Relaxed structures from a DFT study of CH3C(C)CHCCH2 adsorbed on Ru(0001)

They can include metastable forms and reference structures, such as a clean host or a free molecule. Learned potentials proposed many of the starting structures, and made any amorphous part.

A slab (C6H6Ru64), relaxed in rev-vdW-DF2 with the first 32 atoms held:
76
Lattice="10.8425 0 0 -5.4212 9.3898 0 0 0 25" pbc="T T F"
Ru 0 1.565 6
Ru 2.711 1.565 6
Ru 5.421 1.565 6
Ru 8.132 1.565 6
Ru -1.355 3.912 6
Ru 1.355 3.912 6
Ru 4.066 3.912 6
Ru 6.777 3.912 6
Ru -2.711 6.26 6
Ru 0 6.26 6
Ru 2.711 6.26 6
Ru 5.421 6.26 6
Ru -4.066 8.607 6
Ru -1.355 8.607 6
Ru 1.355 8.607 6
Ru 4.066 8.607 6
Ru 1.355 0.783 8.138
Ru 4.066 0.783 8.138
Ru 6.777 0.783 8.138
Ru 9.487 0.783 8.138
Ru 0 3.13 8.138
Ru 2.711 3.13 8.138
Ru 5.421 3.13 8.138
Ru 8.132 3.13 8.138
Ru -1.355 5.477 8.138
Ru 1.355 5.477 8.138
Ru 4.066 5.477 8.138
Ru 6.777 5.477 8.138
Ru -2.711 7.825 8.138
Ru 0 7.825 8.138
Ru 2.711 7.825 8.138
Ru 5.421 7.825 8.138
Ru 5.418 6.242 10.235
Ru 0.007 1.562 10.273
Ru 2.723 1.562 10.273
Ru 5.423 1.552 10.278
Ru 8.145 1.558 10.272
Ru -1.35 3.917 10.269
Ru 1.364 3.911 10.264
Ru 4.074 3.918 10.271
Ru 6.768 3.893 10.255
Ru 2.731 6.249 10.282
Ru -2.725 6.256 10.259
Ru 0.007 6.259 10.263
Ru -4.044 8.611 10.272
Ru -1.35 8.603 10.264
Ru 1.354 8.611 10.273
Ru 4.055 8.61 10.259
Ru 1.365 0.819 12.33
Ru 4.065 0.778 12.335
Ru 6.783 0.79 12.332
Ru 9.49 0.792 12.326
Ru 0.016 3.118 12.324
Ru 2.719 3.146 12.341
Ru 5.424 3.087 12.332
Ru 8.131 3.094 12.322
Ru 1.397 5.477 12.33
Ru 0.022 7.838 12.32
Ru 2.674 7.841 12.326
Ru 5.427 7.896 12.335
Ru 6.82 5.415 12.445
Ru -1.33 5.484 12.358
Ru 4.016 5.469 12.443
Ru -2.717 7.861 12.429
C 5.397 6.267 13.628
C -2.889 6.169 14.004
C -1.654 5.566 14.472
C 5.862 7.338 14.467
C -3.509 7.365 14.525
H -1.725 4.538 14.847
H -0.994 6.198 15.083
H -3.02 7.947 15.318
H 3.972 7.944 15.31
C 5.046 8.024 15.528
H 5.306 9.091 15.605
H 5.239 7.555 16.51

A slab (C6H6Ru64), relaxed in rev-vdW-DF2 with the first 32 atoms held:
76
Lattice="10.8425 0 0 -5.4212 9.3898 0 0 0 25" pbc="T T F"
Ru 0 1.565 6
Ru 2.711 1.565 6
Ru 5.421 1.565 6
Ru 8.132 1.565 6
Ru -1.355 3.912 6
Ru 1.355 3.912 6
Ru 4.066 3.912 6
Ru 6.777 3.912 6
Ru -2.711 6.26 6
Ru 0 6.26 6
Ru 2.711 6.26 6
Ru 5.421 6.26 6
Ru -4.066 8.607 6
Ru -1.355 8.607 6
Ru 1.355 8.607 6
Ru 4.066 8.607 6
Ru 1.355 0.783 8.138
Ru 4.066 0.783 8.138
Ru 6.777 0.783 8.138
Ru 9.487 0.783 8.138
Ru 0 3.13 8.138
Ru 2.711 3.13 8.138
Ru 5.421 3.13 8.138
Ru 8.132 3.13 8.138
Ru -1.355 5.477 8.138
Ru 1.355 5.477 8.138
Ru 4.066 5.477 8.138
Ru 6.777 5.477 8.138
Ru -2.711 7.825 8.138
Ru 0 7.825 8.138
Ru 2.711 7.825 8.138
Ru 5.421 7.825 8.138
Ru 8.133 1.546 10.259
Ru 0.007 1.565 10.266
Ru 2.731 1.56 10.265
Ru 5.431 1.561 10.253
Ru -1.336 3.903 10.257
Ru 1.352 3.908 10.272
Ru 4.073 3.911 10.273
Ru 6.777 3.908 10.273
Ru -2.713 6.252 10.271
Ru 0.015 6.25 10.276
Ru 2.718 6.253 10.274
Ru 5.423 6.26 10.252
Ru -4.061 8.601 10.264
Ru -1.344 8.61 10.277
Ru 1.348 8.601 10.272
Ru 4.076 8.603 10.272
Ru 1.385 0.788 12.325
Ru 9.482 0.781 12.331
Ru 0.006 3.099 12.326
Ru 2.67 3.158 12.322
Ru 1.386 5.473 12.327
Ru 4.047 5.505 12.324
Ru 0.011 7.789 12.329
Ru 2.706 7.834 12.333
Ru 5.426 7.83 12.325
Ru -2.702 7.871 12.328
Ru 4.014 0.73 12.404
Ru 6.875 0.724 12.399
Ru 8.19 3.105 12.359
Ru 5.367 3.207 12.449
Ru -1.349 5.495 12.354
Ru 6.835 5.511 12.387
C 5.488 1.47 13.592
C 7.347 3.983 13.999
H -1.73 5.25 14.32
C -2.868 5.253 14.259
C 5.295 2.474 14.598
C 6.076 3.668 14.615
H -3.252 5.944 15.025
H 3.401 1.641 15.228
H 5.667 4.457 15.265
C 4.138 2.381 15.565
H 3.637 3.353 15.688
H 4.52 2.066 16.551

A slab (C6H6Ru64), relaxed in rev-vdW-DF2 with the first 32 atoms held:
76
Lattice="10.8425 0 0 -5.4212 9.3898 0 0 0 25" pbc="T T F"
Ru 0 1.565 6
Ru 2.711 1.565 6
Ru 5.421 1.565 6
Ru 8.132 1.565 6
Ru -1.355 3.912 6
Ru 1.355 3.912 6
Ru 4.066 3.912 6
Ru 6.777 3.912 6
Ru -2.711 6.26 6
Ru 0 6.26 6
Ru 2.711 6.26 6
Ru 5.421 6.26 6
Ru -4.066 8.607 6
Ru -1.355 8.607 6
Ru 1.355 8.607 6
Ru 4.066 8.607 6
Ru 1.355 0.783 8.138
Ru 4.066 0.783 8.138
Ru 6.777 0.783 8.138
Ru 9.487 0.783 8.138
Ru 0 3.13 8.138
Ru 2.711 3.13 8.138
Ru 5.421 3.13 8.138
Ru 8.132 3.13 8.138
Ru -1.355 5.477 8.138
Ru 1.355 5.477 8.138
Ru 4.066 5.477 8.138
Ru 6.777 5.477 8.138
Ru -2.711 7.825 8.138
Ru 0 7.825 8.138
Ru 2.711 7.825 8.138
Ru 5.421 7.825 8.138
Ru 5.439 1.573 10.236
Ru 0.007 6.24 10.232
Ru 0.003 1.552 10.265
Ru 2.721 1.551 10.282
Ru 8.137 1.558 10.272
Ru -1.338 3.908 10.276
Ru 1.351 3.915 10.286
Ru 4.069 3.904 10.28
Ru 6.779 3.911 10.272
Ru -2.705 6.242 10.269
Ru 2.696 6.251 10.282
Ru 5.426 6.255 10.273
Ru -4.073 8.607 10.254
Ru -1.356 8.621 10.254
Ru 1.377 8.62 10.25
Ru 4.081 8.605 10.271
Ru 6.784 0.788 12.326
Ru 9.466 0.774 12.33
Ru -0.005 3.084 12.332
Ru 5.413 3.116 12.331
Ru 8.137 3.127 12.336
Ru 2.708 3.17 12.339
Ru 4.029 5.479 12.342
Ru 6.775 5.457 12.333
Ru 2.756 7.843 12.33
Ru 5.4 7.794 12.329
Ru 0.017 7.879 12.297
Ru 1.363 0.762 12.392
Ru 4.067 0.774 12.404
Ru -1.444 5.418 12.398
Ru -2.682 7.801 12.372
Ru 1.374 5.469 12.46
C -0.112 6.293 13.615
C -2.229 9.277 14.062
C -0.43 7.471 14.386
C -1.876 7.933 14.436
C 1.972 0.566 14.479
H 2.101 1.589 14.853
H -4.156 9.374 15.094
H -2.517 7.428 15.18
H 1.514 7.664 15.321
C 0.474 7.983 15.481
H 0.437 9.082 15.527
H 0.136 7.593 16.459
